Relaxed structures from a DFT study of these cases:
- hydridodimethylaluminium adsorbed on methylated amorphous SiO2 (a model of SiOCH), with 2.8 Si-CH3 and 1.4 OH per nm²
- the reaction O-H* + AlHMe2 → O-AlMe2* + H2 (AlHMe2 = hydridodimethylaluminium) on methylated amorphous SiO2 (a model of SiOCH), with 2.8 Si-CH3 and 1.4 OH per nm²
- the reaction O-H* + AlHMe2 → O-AlHMe* + CH4 (AlHMe2 = hydridodimethylaluminium) on methylated amorphous SiO2 (a model of SiOCH), with 2.8 Si-CH3 and 1.4 OH per nm²

They can include metastable forms and reference structures, such as a clean host or a free molecule. Learned potentials proposed many of the starting structures, and made any amorphous part.

A molecule (AlC2H7), relaxed in r2SCAN+rVV10:
10
AlC2H7
Al -0.535 -0.379 -0.321
H -1.71 -1.201 -1.009
C -0.903 0.624 1.308
H -1.899 1.074 1.31
H -0.173 1.413 1.5
H -0.874 -0.047 2.175
C 1.246 -0.388 -1.112
H 2.036 -0.344 -0.358
H 1.433 -1.252 -1.752
H 1.379 0.5 -1.74

A slab (AlC6H27O56Si29), relaxed in r2SCAN+rVV10 with the first 34 atoms held:
119
Lattice="12.0481 0 0 -0.1842 12.0409 0 0 0 30" pbc="T T F"
H 6.495 8.504 6
H 1.397 2.37 6.221
H 5.891 4.253 6.189
H 11.44 11.547 6.236
O 0.269 11.59 6.618
O 0.771 2.226 6.933
O 8.161 3.645 7.092
H 10.634 4.226 7.212
Si 6.606 3.958 7.436
Si 6.571 8.685 7.449
Si 0.771 0.764 7.654
O 7.192 10.182 7.744
H 2.94 4.14 7.884
Si 9.444 3.98 8.027
O 5.941 2.668 8.148
O 7.549 7.546 8.092
O 5.076 8.57 8.086
O 2.237 0.405 8.21
O 6.488 5.182 8.481
O 9.145 0.083 8.704
O 11.695 0.874 8.784
O 9.067 5.368 8.81
O 3.884 10.753 8.875
O 9.703 2.679 8.951
Si 7.654 6.183 8.968
Si 7.948 10.878 9
Si 3.326 0.06 9.346
Si 10.2 1.178 9.301
Si 4.285 9.267 9.312
O 8.806 9.659 9.647
O 2.968 8.441 9.835
O 6.863 11.426 10.101
O 5.329 9.28 10.562
O 2.308 11.819 10.685
Si 3.011 4.295 9.334
O 2.999 5.89 9.479
O 4.473 1.164 9.663
Si 5.369 2.515 9.672
O 4.382 3.745 9.989
O 1.798 3.599 10.158
O 7.303 6.467 10.515
Si 2.856 7.027 10.586
O 6.537 2.632 10.814
O 10.329 1.083 10.904
Si 9.209 9.475 11.206
O 1.421 6.811 11.319
O 10.698 10.007 11.446
O 11.723 3.258 11.555
O 4.144 7.033 11.585
Si 1.293 3.31 11.672
O 9.021 7.963 11.72
Si 7.099 11.462 11.715
Si 10.47 2.318 11.944
O 9.047 3.147 11.88
Si 4.973 8.407 11.92
Si 7.58 2.412 12.043
Si 7.671 7.094 11.951
Si 2.013 0.293 12.135
O 7.929 0.846 12.059
O 8.192 10.352 12.09
O 1.963 1.925 12.215
O 0.331 11.807 12.342
O 6.412 7.975 12.518
O 1.679 4.573 12.652
O 5.877 11.246 12.749
Si 1.167 6.118 12.766
Si 11.429 10.589 12.762
O 3.969 9.249 12.862
O 7.982 5.96 13.033
O 0.257 9.318 13.266
O 2.762 11.63 13.257
O 10.774 1.794 13.427
O 11.703 6.151 13.366
O 7.084 2.762 13.547
H 9.209 3.888 13.748
O 1.918 7.154 13.791
O 10.369 11.206 13.83
Si 3.373 10.295 13.953
Si 1.153 8.499 14.322
Si 5.984 11.24 14.418
Si 10.331 0.656 14.499
O 9.201 4.305 14.619
Si 8.489 5.777 14.571
H 8.292 10.364 14.722
O 8.785 1.002 14.817
H 7.062 9.106 14.752
O 6.234 0.725 14.923
Si 7.394 1.855 14.913
Si 11.271 6.463 14.929
O 9.701 6.831 14.919
O 2.269 9.512 14.862
O 4.549 10.702 14.951
C 7.289 10.127 15.066
O 0.041 7.896 15.403
H 6.235 5.474 15.475
H 6.838 7.113 15.736
O 11.24 0.767 15.819
H 11.467 4.189 15.822
C 7.115 6.057 15.75
H 0.888 5.144 16.108
C 11.844 5.173 16.097
H 7.271 10.161 16.158
H 11.411 11.966 16.163
H 11.858 10.397 16.427
C 7.268 2.762 16.499
H 6.359 3.361 16.552
H 8.129 3.394 16.696
H 7.396 5.809 16.774
H 9.192 8.62 16.931
H 11.513 5.401 17.113
Al 11.758 8.922 17.106
H 7.207 2.005 17.286
H 2.216 8.582 17.637
C 9.959 8.388 17.673
H 9.869 7.323 17.91
C 1.273 8.391 18.159
H 1.254 7.328 18.419
H 9.697 8.927 18.59
H 1.327 8.94 19.105

A slab (AlC6H27O56Si29), relaxed in r2SCAN+rVV10 with the first 34 atoms held:
119
Lattice="12.0481 0 0 -0.1842 12.0409 0 0 0 30" pbc="T T F"
H 6.495 8.504 6
H 1.397 2.37 6.221
H 5.891 4.253 6.189
H 11.44 11.547 6.236
O 0.269 11.59 6.618
O 0.771 2.226 6.933
O 8.161 3.645 7.092
H 10.634 4.226 7.212
Si 6.606 3.958 7.436
Si 6.571 8.685 7.449
Si 0.771 0.764 7.654
O 7.192 10.182 7.744
H 2.94 4.14 7.884
Si 9.444 3.98 8.027
O 5.941 2.668 8.148
O 7.549 7.546 8.092
O 5.076 8.57 8.086
O 2.237 0.405 8.21
O 6.488 5.182 8.481
O 9.145 0.083 8.704
O 11.695 0.874 8.784
O 9.067 5.368 8.81
O 3.884 10.753 8.875
O 9.703 2.679 8.951
Si 7.654 6.183 8.968
Si 7.948 10.878 9
Si 3.326 0.06 9.346
Si 10.2 1.178 9.301
Si 4.285 9.267 9.312
O 8.806 9.659 9.647
O 2.968 8.441 9.835
O 6.863 11.426 10.101
O 5.329 9.28 10.562
O 2.308 11.819 10.685
Si 3.013 4.3 9.327
O 3.027 5.896 9.452
O 4.467 1.163 9.657
Si 5.358 2.513 9.662
O 4.375 3.741 9.99
O 1.794 3.614 10.15
O 7.326 6.452 10.524
Si 2.86 7.02 10.568
O 6.526 2.608 10.788
O 10.331 1.108 10.906
Si 9.187 9.479 11.216
O 1.41 6.792 11.258
O 11.716 3.29 11.541
O 10.661 10.05 11.482
O 4.141 7.025 11.576
Si 1.286 3.332 11.663
O 9.018 7.97 11.738
Si 7.088 11.48 11.714
O 9.006 3.174 11.781
Si 10.429 2.391 11.903
Si 4.981 8.389 11.917
Si 7.57 2.436 12.016
Si 7.694 7.055 11.973
Si 2.002 0.304 12.126
O 7.924 0.859 12.091
O 8.17 10.361 12.099
O 1.953 1.94 12.21
O 0.306 11.856 12.348
O 6.416 7.93 12.521
O 1.673 4.59 12.643
Si 1.146 6.141 12.723
O 5.848 11.257 12.724
Si 11.413 10.633 12.779
O 3.982 9.238 12.866
O 8.051 5.919 13.044
O 11.677 6.178 13.295
O 0.236 9.391 13.314
O 2.727 11.616 13.255
O 10.723 1.852 13.397
O 7.01 2.803 13.489
O 1.913 7.196 13.712
Si 3.353 10.275 13.945
O 10.378 11.29 13.886
Si 1.116 8.491 14.34
Si 10.203 0.745 14.426
Si 5.949 11.262 14.389
Si 8.491 5.721 14.606
O 9.079 4.202 14.726
H 7.075 9.153 14.712
H 8.275 10.43 14.731
O 6.186 0.753 14.865
O 8.718 1.117 14.881
Si 7.279 1.948 14.876
Si 11.32 6.469 14.896
O 2.251 9.51 14.869
O 4.525 10.714 14.939
O 9.726 6.734 14.983
C 7.27 10.172 15.05
H 6.184 5.527 15.406
O 0.046 7.853 15.371
H 11.742 4.117 15.487
H 9.451 3.91 15.585
H 6.786 7.176 15.558
C 7.053 6.125 15.681
H 11.976 0.579 15.872
O 11.073 0.915 15.851
C -0.054 5.09 15.91
H 1.036 5.179 15.931
H 7.229 10.185 16.142
C 6.915 2.834 16.439
H 5.915 3.266 16.359
H 7.612 3.603 16.744
H 7.266 5.961 16.738
H 9.905 3.158 16.937
H 11.641 5.113 16.941
H 6.878 2.078 17.227
Al 10.549 1.796 17.543
H 8.506 0.22 17.611
H 0.955 2.63 17.694
C 9.257 0.554 18.335
C 0.3 1.997 18.302
H 0.807 1.033 18.429
H 9.56 11.696 18.726
H 8.709 1.002 19.17
H 0.273 2.449 19.298

A slab (AlC6H27O56Si29), relaxed in r2SCAN+rVV10 with the first 34 atoms held:
119
Lattice="12.0481 0 0 -0.1842 12.0409 0 0 0 30" pbc="T T F"
H 6.495 8.504 6
H 1.397 2.37 6.221
H 5.891 4.253 6.189
H 11.44 11.547 6.236
O 0.269 11.59 6.618
O 0.771 2.226 6.933
O 8.161 3.645 7.092
H 10.634 4.226 7.212
Si 6.606 3.958 7.436
Si 6.571 8.685 7.449
Si 0.771 0.764 7.654
O 7.192 10.182 7.744
H 2.94 4.14 7.884
Si 9.444 3.98 8.027
O 5.941 2.668 8.148
O 7.549 7.546 8.092
O 5.076 8.57 8.086
O 2.237 0.405 8.21
O 6.488 5.182 8.481
O 9.145 0.083 8.704
O 11.695 0.874 8.784
O 9.067 5.368 8.81
O 3.884 10.753 8.875
O 9.703 2.679 8.951
Si 7.654 6.183 8.968
Si 7.948 10.878 9
Si 3.326 0.06 9.346
Si 10.2 1.178 9.301
Si 4.285 9.267 9.312
O 8.806 9.659 9.647
O 2.968 8.441 9.835
O 6.863 11.426 10.101
O 5.329 9.28 10.562
O 2.308 11.819 10.685
Si 3.033 4.3 9.334
O 3.059 5.893 9.499
O 4.481 1.156 9.662
Si 5.38 2.504 9.678
O 4.394 3.733 9.997
O 1.807 3.606 10.138
O 7.293 6.448 10.514
Si 2.844 7.032 10.594
O 6.54 2.602 10.835
O 10.325 1.081 10.898
Si 9.176 9.462 11.219
O 1.391 6.788 11.273
O 11.715 3.27 11.505
O 10.653 9.99 11.506
Si 1.284 3.322 11.646
O 4.096 7.087 11.638
O 9.013 7.942 11.708
Si 7.092 11.476 11.717
Si 10.479 2.323 11.924
O 9.052 3.148 11.881
Si 7.677 7.06 11.95
Si 4.99 8.418 11.94
Si 1.939 0.3 12.094
O 7.978 0.832 12.06
Si 7.597 2.394 12.059
O 8.126 10.314 12.103
O 1.93 1.926 12.191
O 0.25 11.839 12.252
O 6.422 7.943 12.514
O 1.671 4.572 12.628
Si 1.137 6.114 12.737
Si 11.433 10.593 12.779
O 5.85 11.363 12.76
O 8.002 5.929 13.026
O 4.129 9.308 12.987
O 2.631 11.56 13.2
O 11.677 6.128 13.335
O 0.339 9.385 13.272
O 10.813 1.801 13.399
O 7.119 2.715 13.575
H 9.261 3.892 13.704
O 1.921 7.153 13.725
O 10.438 11.222 13.903
Si 3.296 10.304 13.953
H 4.081 2.113 14.131
Si 1.139 8.46 14.341
Si 5.921 11.31 14.416
Si 10.423 0.695 14.523
O 9.197 4.254 14.598
Si 8.503 5.735 14.569
H 6.755 9.03 14.665
H 8.064 10.201 14.802
O 8.888 1.019 14.885
Si 11.291 6.47 14.924
O 2.314 9.428 14.888
O 6.365 0.717 15.033
Si 7.5 1.878 14.967
O 9.697 6.787 14.951
O 4.355 11.061 14.952
H 2.73 2.709 15.079
C 7.024 10.007 15.067
C 3.71 2.225 15.155
H 6.241 5.365 15.425
O 0.038 7.856 15.353
H 4.381 2.932 15.653
H 11.471 4.154 15.742
C 7.09 5.987 15.713
H 6.774 7.031 15.66
O 11.325 0.879 15.841
H 0.181 0.532 15.883
H 0.904 5.085 16.032
C 11.86 5.127 16.04
H 1.885 11.937 15.965
Al 3.571 0.513 16.119
H 6.939 9.982 16.156
C 7.393 2.779 16.558
H 6.484 3.372 16.643
H 8.258 3.408 16.743
H 7.349 5.773 16.75
H 11.55 5.323 17.069
H 7.353 2.01 17.334
C 4.444 0.162 17.835
H 5.51 0.405 17.829
H 4.167 11.152 18.125
H 3.99 0.748 18.64

A slab (AlC6H27O56Si29), relaxed in r2SCAN+rVV10 with the first 34 atoms held:
119
Lattice="12.0481 0 0 -0.1842 12.0409 0 0 0 30" pbc="T T F"
H 6.495 8.504 6
H 1.397 2.37 6.221
H 5.891 4.253 6.189
H 11.44 11.547 6.236
O 0.269 11.59 6.618
O 0.771 2.226 6.933
O 8.161 3.645 7.092
H 10.634 4.226 7.212
Si 6.606 3.958 7.436
Si 6.571 8.685 7.449
Si 0.771 0.764 7.654
O 7.192 10.182 7.744
H 2.94 4.14 7.884
Si 9.444 3.98 8.027
O 5.941 2.668 8.148
O 7.549 7.546 8.092
O 5.076 8.57 8.086
O 2.237 0.405 8.21
O 6.488 5.182 8.481
O 9.145 0.083 8.704
O 11.695 0.874 8.784
O 9.067 5.368 8.81
O 3.884 10.753 8.875
O 9.703 2.679 8.951
Si 7.654 6.183 8.968
Si 7.948 10.878 9
Si 3.326 0.06 9.346
Si 10.2 1.178 9.301
Si 4.285 9.267 9.312
O 8.806 9.659 9.647
O 2.968 8.441 9.835
O 6.863 11.426 10.101
O 5.329 9.28 10.562
O 2.308 11.819 10.685
Si 3.014 4.294 9.329
O 3.01 5.889 9.465
O 4.472 1.164 9.661
Si 5.366 2.514 9.669
O 4.382 3.745 9.99
O 1.801 3.592 10.147
O 7.307 6.462 10.517
Si 2.858 7.022 10.574
O 6.532 2.628 10.809
O 10.327 1.089 10.904
Si 9.202 9.48 11.213
O 1.415 6.798 11.286
O 11.716 3.272 11.527
O 10.68 10.021 11.494
O 4.141 7.028 11.578
Si 1.287 3.307 11.659
O 9.019 7.966 11.717
Si 7.091 11.466 11.716
Si 10.459 2.341 11.923
O 9.031 3.159 11.863
Si 4.971 8.4 11.917
Si 7.571 2.413 12.038
Si 7.674 7.09 11.953
Si 2.008 0.283 12.138
O 7.927 0.849 12.059
O 8.178 10.352 12.095
O 1.941 1.917 12.21
O 0.336 11.781 12.364
O 6.41 7.967 12.517
O 1.68 4.568 12.636
Si 1.165 6.115 12.738
O 5.866 11.256 12.748
Si 11.41 10.593 12.815
O 3.969 9.241 12.863
O 8 5.969 13.043
O 11.704 6.155 13.338
O 2.762 11.623 13.257
O 10.763 1.835 13.409
O 0.185 9.305 13.362
O 7.066 2.765 13.537
H 9.182 3.882 13.74
O 1.933 7.159 13.741
O 10.383 11.255 13.893
Si 3.368 10.283 13.952
Si 1.149 8.462 14.342
Si 5.974 11.244 14.416
Si 10.325 0.727 14.505
O 9.175 4.282 14.619
Si 8.5 5.772 14.584
H 7.085 9.12 14.711
H 8.289 10.401 14.729
O 8.77 1.023 14.818
O 6.219 0.729 14.923
Si 7.37 1.869 14.91
Si 11.3 6.382 14.928
O 2.257 9.502 14.859
O 9.738 6.789 14.95
O 4.542 10.696 14.952
C 7.288 10.135 15.057
O 0.113 7.776 15.444
H 6.251 5.463 15.488
H 11.556 4.034 15.564
C 7.119 6.069 15.749
H 6.824 7.119 15.697
O 11.252 0.966 15.797
H 0.94 4.997 15.976
C 11.895 4.991 15.96
H 7.258 10.137 16.149
H 11.456 0.206 16.361
C 7.229 2.773 16.496
H 6.308 3.355 16.547
H 10.722 10.323 16.538
H 0.414 10.738 16.641
H 8.077 3.421 16.695
H 7.401 5.858 16.781
H 11.548 5.089 16.989
C 11.63 10.231 17.143
H 7.178 2.015 17.282
Al -0.003 8.314 17.38
H 2.577 8.374 17.525
H 10.808 7.373 17.767
H 1.993 6.753 17.901
C 1.78 7.819 18.03
H 11.456 10.732 18.1
H 1.889 8.027 19.099

A slab (AlC6H27O56Si29), relaxed in r2SCAN+rVV10 with the first 34 atoms held:
119
Lattice="12.0481 0 0 -0.1842 12.0409 0 0 0 30" pbc="T T F"
H 6.495 8.504 6
H 1.397 2.37 6.221
H 5.891 4.253 6.189
H 11.44 11.547 6.236
O 0.269 11.59 6.618
O 0.771 2.226 6.933
O 8.161 3.645 7.092
H 10.634 4.226 7.212
Si 6.606 3.958 7.436
Si 6.571 8.685 7.449
Si 0.771 0.764 7.654
O 7.192 10.182 7.744
H 2.94 4.14 7.884
Si 9.444 3.98 8.027
O 5.941 2.668 8.148
O 7.549 7.546 8.092
O 5.076 8.57 8.086
O 2.237 0.405 8.21
O 6.488 5.182 8.481
O 9.145 0.083 8.704
O 11.695 0.874 8.784
O 9.067 5.368 8.81
O 3.884 10.753 8.875
O 9.703 2.679 8.951
Si 7.654 6.183 8.968
Si 7.948 10.878 9
Si 3.326 0.06 9.346
Si 10.2 1.178 9.301
Si 4.285 9.267 9.312
O 8.806 9.659 9.647
O 2.968 8.441 9.835
O 6.863 11.426 10.101
O 5.329 9.28 10.562
O 2.308 11.819 10.685
Si 3.003 4.293 9.335
O 3.002 5.888 9.475
O 4.475 1.161 9.663
Si 5.365 2.515 9.668
O 4.371 3.737 9.992
O 1.786 3.597 10.16
O 7.309 6.468 10.516
Si 2.85 7.024 10.583
O 6.544 2.635 10.795
O 10.303 1.063 10.901
Si 9.21 9.49 11.211
O 1.411 6.792 11.3
O 10.693 10.025 11.475
O 11.722 3.205 11.59
O 4.139 7.033 11.582
Si 1.29 3.302 11.677
O 9.021 7.978 11.722
Si 7.09 11.469 11.714
O 9.045 3.136 11.895
Si 7.679 7.098 11.949
Si 4.972 8.403 11.919
Si 10.453 2.274 11.968
Si 7.566 2.426 12.04
Si 2.017 0.293 12.135
O 7.896 0.855 12.095
O 8.193 10.371 12.095
O 1.988 1.929 12.232
O 0.326 11.838 12.327
O 6.413 7.969 12.518
O 1.67 4.567 12.655
O 5.858 11.24 12.734
Si 1.155 6.12 12.759
Si 11.451 10.607 12.777
O 3.976 9.243 12.872
O 8.011 5.967 13.029
O 0.306 9.358 13.269
O 2.744 11.616 13.267
O 10.724 1.716 13.434
O 11.693 6.129 13.362
O 7.023 2.814 13.518
H 9.195 3.878 13.778
O 1.931 7.161 13.755
O 10.435 11.22 13.893
Si 3.365 10.279 13.962
Si 1.146 8.484 14.346
Si 5.972 11.259 14.398
Si 10.288 0.629 14.62
Si 8.49 5.787 14.576
O 9.144 4.288 14.653
H 7.087 9.142 14.704
H 8.294 10.415 14.715
O 6.232 0.747 14.887
O 8.781 1.191 14.875
Si 7.333 1.938 14.898
Si 11.294 6.501 14.934
O 2.278 9.497 14.888
O 9.704 6.818 14.96
C 7.291 10.159 15.044
O 4.543 10.72 14.95
H 0.056 1.93 15.36
H 6.204 5.527 15.409
O 0.057 7.87 15.376
O 11.566 1.186 15.649
C 7.081 6.1 15.711
H 6.82 7.16 15.668
H 11.293 4.225 15.84
H 0.85 4.993 15.995
H 9.844 11.732 16.047
C 11.819 5.15 16.074
H 7.264 10.169 16.136
C 7.072 2.841 16.474
H 6.129 3.388 16.47
H 7.88 3.525 16.714
H 7.317 5.86 16.748
H 11.601 5.416 17.11
H 1.224 11.117 17.126
Al 11.163 0.216 17.204
H -0.042 9.91 17.188
H 7.009 2.086 17.261
C 0.256 10.885 17.583
H 9.651 2.109 18.039
C 10.34 1.402 18.51
H 0.429 10.761 18.655
H 11.093 1.992 19.042
H 9.777 0.859 19.274

A slab (AlC6H27O56Si29), relaxed in r2SCAN+rVV10 with the first 34 atoms held:
119
Lattice="12.0481 0 0 -0.1842 12.0409 0 0 0 30" pbc="T T F"
H 6.495 8.504 6
H 1.397 2.37 6.221
H 5.891 4.253 6.189
H 11.44 11.547 6.236
O 0.269 11.59 6.618
O 0.771 2.226 6.933
O 8.161 3.645 7.092
H 10.634 4.226 7.212
Si 6.606 3.958 7.436
Si 6.571 8.685 7.449
Si 0.771 0.764 7.654
O 7.192 10.182 7.744
H 2.94 4.14 7.884
Si 9.444 3.98 8.027
O 5.941 2.668 8.148
O 7.549 7.546 8.092
O 5.076 8.57 8.086
O 2.237 0.405 8.21
O 6.488 5.182 8.481
O 9.145 0.083 8.704
O 11.695 0.874 8.784
O 9.067 5.368 8.81
O 3.884 10.753 8.875
O 9.703 2.679 8.951
Si 7.654 6.183 8.968
Si 7.948 10.878 9
Si 3.326 0.06 9.346
Si 10.2 1.178 9.301
Si 4.285 9.267 9.312
O 8.806 9.659 9.647
O 2.968 8.441 9.835
O 6.863 11.426 10.101
O 5.329 9.28 10.562
O 2.308 11.819 10.685
Si 3.033 4.3 9.334
O 3.059 5.894 9.498
O 4.481 1.156 9.662
Si 5.379 2.504 9.678
O 4.394 3.733 9.996
O 1.806 3.608 10.138
O 7.293 6.447 10.514
Si 2.845 7.031 10.593
O 6.539 2.602 10.836
O 10.324 1.082 10.899
Si 9.175 9.462 11.219
O 1.392 6.789 11.273
O 11.714 3.272 11.505
O 10.652 9.99 11.506
Si 1.282 3.323 11.646
O 4.096 7.087 11.639
O 9.012 7.942 11.709
Si 7.092 11.476 11.717
Si 10.479 2.324 11.924
O 9.051 3.148 11.882
Si 4.989 8.419 11.94
Si 7.676 7.06 11.95
Si 1.939 0.301 12.094
O 7.978 0.832 12.061
Si 7.597 2.394 12.06
O 8.127 10.315 12.104
O 1.928 1.927 12.189
O 0.25 11.839 12.252
O 6.421 7.944 12.514
O 1.669 4.572 12.63
Si 1.137 6.115 12.738
Si 11.434 10.594 12.778
O 5.851 11.362 12.759
O 7.999 5.93 13.028
O 4.126 9.308 12.985
O 2.632 11.563 13.201
O 11.677 6.129 13.336
O 0.34 9.386 13.27
O 10.815 1.802 13.398
O 7.12 2.714 13.577
H 9.258 3.892 13.704
O 1.922 7.155 13.724
O 10.439 11.223 13.904
Si 3.297 10.306 13.953
H 4.046 2.088 14.09
Si 1.14 8.462 14.34
Si 5.924 11.306 14.416
Si 10.426 0.696 14.523
O 9.199 4.256 14.598
Si 8.503 5.737 14.57
H 6.776 9.03 14.649
H 8.073 10.212 14.81
O 8.891 1.021 14.887
Si 11.29 6.473 14.923
O 9.697 6.79 14.949
O 2.312 9.431 14.888
O 6.369 0.713 15.034
Si 7.501 1.877 14.968
O 4.359 11.057 14.952
C 3.717 2.227 15.124
H 2.746 2.732 15.076
C 7.032 10.005 15.063
H 6.241 5.373 15.429
O 0.038 7.859 15.353
H 4.422 2.927 15.582
H 11.469 4.158 15.746
C 7.095 5.987 15.719
H 6.785 7.033 15.678
O 11.328 0.881 15.84
H 0.184 0.535 15.883
H 0.9 5.089 16.04
C 11.856 5.131 16.043
H 1.891 11.953 15.969
Al 3.576 0.533 16.115
H 6.938 9.969 16.151
C 7.391 2.776 16.56
H 6.472 3.352 16.652
H 8.247 3.42 16.739
H 7.356 5.763 16.753
H 11.541 5.33 17.07
H 7.371 2.006 17.335
C 4.454 0.201 17.832
H 5.516 0.462 17.828
H 4.191 11.191 18.126
H 3.987 0.783 18.634

A slab (C4H20O56Si29), relaxed in r2SCAN+rVV10 with the first 34 atoms held:
109
Lattice="12.0481 0 0 -0.1842 12.0409 0 0 0 30" pbc="T T F"
H 6.495 8.504 6
H 1.397 2.37 6.221
H 5.891 4.253 6.189
H 11.44 11.547 6.236
O 0.269 11.59 6.618
O 0.771 2.226 6.933
O 8.161 3.645 7.092
H 10.634 4.226 7.212
Si 6.606 3.958 7.436
Si 6.571 8.685 7.449
Si 0.771 0.764 7.654
O 7.192 10.182 7.744
H 2.94 4.14 7.884
Si 9.444 3.98 8.027
O 5.941 2.668 8.148
O 7.549 7.546 8.092
O 5.076 8.57 8.086
O 2.237 0.405 8.21
O 6.488 5.182 8.481
O 9.145 0.083 8.704
O 11.695 0.874 8.784
O 9.067 5.368 8.81
O 3.884 10.753 8.875
O 9.703 2.679 8.951
Si 7.654 6.183 8.968
Si 7.948 10.878 9
Si 3.326 0.06 9.346
Si 10.2 1.178 9.301
Si 4.285 9.267 9.312
O 8.806 9.659 9.647
O 2.968 8.441 9.835
O 6.863 11.426 10.101
O 5.329 9.28 10.562
O 2.308 11.819 10.685
Si 3.014 4.297 9.332
O 3.008 5.892 9.471
O 4.473 1.164 9.663
Si 5.367 2.515 9.67
O 4.383 3.745 9.99
O 1.801 3.595 10.151
O 7.306 6.465 10.516
Si 2.849 7.024 10.582
O 6.538 2.628 10.81
O 10.325 1.085 10.903
Si 9.202 9.481 11.212
O 1.408 6.794 11.294
O 11.728 3.256 11.548
O 10.681 10.028 11.472
O 4.136 7.033 11.583
Si 1.299 3.316 11.668
O 9.018 7.969 11.72
Si 7.092 11.466 11.715
Si 10.469 2.326 11.932
O 9.043 3.151 11.876
Si 4.968 8.402 11.919
Si 7.578 2.412 12.039
Si 7.673 7.092 11.952
Si 2.008 0.295 12.131
O 7.931 0.846 12.063
O 8.18 10.354 12.097
O 1.967 1.929 12.218
O 0.318 11.831 12.334
O 6.408 7.968 12.517
O 1.689 4.575 12.643
O 5.863 11.262 12.743
Si 1.16 6.122 12.757
Si 11.439 10.599 12.776
O 3.971 9.249 12.866
O 7.999 5.963 13.034
O 0.281 9.348 13.273
O 2.736 11.622 13.264
O 10.766 1.8 13.418
O 11.701 6.126 13.361
O 7.07 2.76 13.539
H 9.213 3.892 13.737
O 1.935 7.17 13.746
O 10.419 11.229 13.889
Si 3.353 10.281 13.957
Si 1.135 8.477 14.345
Si 5.964 11.246 14.41
Si 10.313 0.686 14.503
O 9.171 4.279 14.621
Si 8.501 5.771 14.575
H 7.057 9.113 14.709
H 8.275 10.379 14.724
O 8.773 1.013 14.832
O 6.223 0.728 14.926
Si 7.376 1.866 14.91
Si 11.299 6.483 14.94
O 2.255 9.51 14.88
O 4.53 10.713 14.949
O 9.708 6.81 14.953
C 7.27 10.127 15.051
H 6.233 5.455 15.437
O 0.057 7.86 15.379
C 7.101 6.048 15.729
H 6.813 7.101 15.7
H 11.426 4.172 15.781
O 11.135 0.863 15.885
H 11.974 0.411 15.986
H 0.876 5.074 16.079
C 11.833 5.138 16.074
H 7.241 10.135 16.143
C 7.238 2.769 16.498
H 6.32 3.354 16.549
H 8.088 3.414 16.695
H 7.36 5.805 16.76
H 11.516 5.352 17.097
H 7.187 2.01 17.283

A slab (AlC6H25O56Si29), relaxed in r2SCAN+rVV10 with the first 34 atoms held:
117
Lattice="12.0481 0 0 -0.1842 12.0409 0 0 0 30" pbc="T T F"
H 6.495 8.504 6
H 1.397 2.37 6.221
H 5.891 4.253 6.189
H 11.44 11.547 6.236
O 0.269 11.59 6.618
O 0.771 2.226 6.933
O 8.161 3.645 7.092
H 10.634 4.226 7.212
Si 6.606 3.958 7.436
Si 6.571 8.685 7.449
Si 0.771 0.764 7.654
O 7.192 10.182 7.744
H 2.94 4.14 7.884
Si 9.444 3.98 8.027
O 5.941 2.668 8.148
O 7.549 7.546 8.092
O 5.076 8.57 8.086
O 2.237 0.405 8.21
O 6.488 5.182 8.481
O 9.145 0.083 8.704
O 11.695 0.874 8.784
O 9.067 5.368 8.81
O 3.884 10.753 8.875
O 9.703 2.679 8.951
Si 7.654 6.183 8.968
Si 7.948 10.878 9
Si 3.326 0.06 9.346
Si 10.2 1.178 9.301
Si 4.285 9.267 9.312
O 8.806 9.659 9.647
O 2.968 8.441 9.835
O 6.863 11.426 10.101
O 5.329 9.28 10.562
O 2.308 11.819 10.685
Si 3.019 4.3 9.331
O 3.019 5.895 9.469
O 4.473 1.163 9.662
Si 5.369 2.513 9.672
O 4.386 3.744 9.99
O 1.802 3.607 10.151
O 7.306 6.464 10.516
Si 2.851 7.024 10.581
O 6.534 2.621 10.817
O 10.326 1.086 10.903
Si 9.204 9.479 11.21
O 1.409 6.791 11.29
O 11.725 3.263 11.535
O 10.685 10.024 11.463
O 4.134 7.035 11.587
Si 1.295 3.321 11.664
O 9.022 7.965 11.718
Si 7.096 11.465 11.715
Si 10.467 2.333 11.926
O 9.04 3.156 11.862
Si 4.971 8.403 11.919
Si 7.583 2.409 12.042
Si 7.676 7.091 11.952
Si 2.003 0.299 12.129
O 7.938 0.843 12.068
O 8.176 10.346 12.094
O 1.964 1.933 12.208
O 0.314 11.836 12.337
O 6.41 7.964 12.517
O 1.68 4.577 12.649
O 5.866 11.266 12.745
Si 1.157 6.127 12.756
Si 11.424 10.609 12.773
O 3.979 9.252 12.871
O 8.005 5.964 13.036
O 0.268 9.362 13.285
O 2.733 11.625 13.262
O 10.761 1.823 13.414
O 11.698 6.134 13.362
O 7.093 2.753 13.55
O 1.93 7.182 13.742
H 9.22 3.884 13.756
O 10.379 11.24 13.852
Si 3.356 10.287 13.954
Si 1.13 8.488 14.344
Si 5.971 11.245 14.411
Si 10.351 0.697 14.511
O 9.178 4.286 14.634
Si 8.503 5.775 14.577
H 7.063 9.106 14.691
H 8.276 10.378 14.728
O 6.25 0.722 14.935
O 8.808 1.019 14.871
Si 7.404 1.86 14.921
Si 11.299 6.49 14.94
O 2.254 9.519 14.879
O 4.527 10.73 14.949
H 1.765 2.669 14.991
O 9.709 6.814 14.962
C 7.27 10.116 15.047
H 6.233 5.454 15.43
O 0.061 7.863 15.386
H 3.006 1.506 15.463
C 7.097 6.05 15.725
H 6.807 7.103 15.69
O 11.292 0.808 15.788
C 2.127 2.054 15.818
H 11.431 4.177 15.753
H 0.882 5.076 16.067
C 11.839 5.138 16.065
H 7.234 10.112 16.139
Al 0.791 0.83 16.516
C 7.236 2.772 16.503
H 6.308 3.343 16.537
H 2.485 2.728 16.603
H 8.074 3.432 16.704
H 7.352 5.811 16.757
H 11.518 5.34 17.09
H 7.186 2.018 17.292
H 1.183 10.656 17.562
C 0.885 11.627 17.974
H -0.019 11.455 18.561
H 1.684 11.936 18.652
